Relaxed crystal structures

Sc2MoO6 (P42/mnm), relaxed in HSE06:
{"group": "P4_2/mnm", "cell": {"a": 4.742, "c": 9.279}, "sites": [["Sc", "4e", 0, 0, 0.3334], ["Mo", "2a", 0, 0, 0], ["O", "4f", 0.2864, 0.2864, 0], ["O", "8j", 0.3113, 0.3113, 0.3479]]}

TlBi2O6 (P42/mnm), relaxed in HSE06:
{"group": "P4_2/mnm", "cell": {"a": 5.027, "c": 10.229}, "sites": [["Tl", "2a", 0, 0, 0], ["Bi", "4e", 0, 0, 0.3327], ["O", "4f", 0.3145, 0.3145, 0], ["O", "8j", 0.3019, 0.3019, 0.326]]}

PbBi2O6 (P42/mnm), relaxed in HSE06:
{"group": "P4_2/mnm", "cell": {"a": 5.057, "c": 10.388}, "sites": [["Pb", "2a", 0, 0, 0], ["Bi", "4e", 0, 0, 0.3328], ["O", "4f", 0.3078, 0.3078, 0], ["O", "8j", 0.3091, 0.3091, 0.3346]]}
